Relaxed crystal structures

NaTi3TeS4 (P21/m), relaxed in r2SCAN:
{"group": "P2_1/m", "cell": {"a": 12.42, "b": 3.539, "c": 8.956, "beta": 112.05}, "sites": [["Na", "2e", 0.6762, 0.25, 0.4172], ["Ti", "2e", 0.8746, 0.25, 0.9768], ["Ti", "2e", 0.6079, 0.75, 0.9723], ["Ti", "2e", 0.9354, 0.25, 0.3353], ["S", "2e", 0.9882, 0.75, 0.1647], ["S", "2e", 0.7418, 0.25, 0.1215], ["S", "2e", 0.5228, 0.75, 0.1812], ["Te", "2e", 0.2771, 0.25, 0.2463], ["S", "2e", 0.8712, 0.75, 0.4699]]}
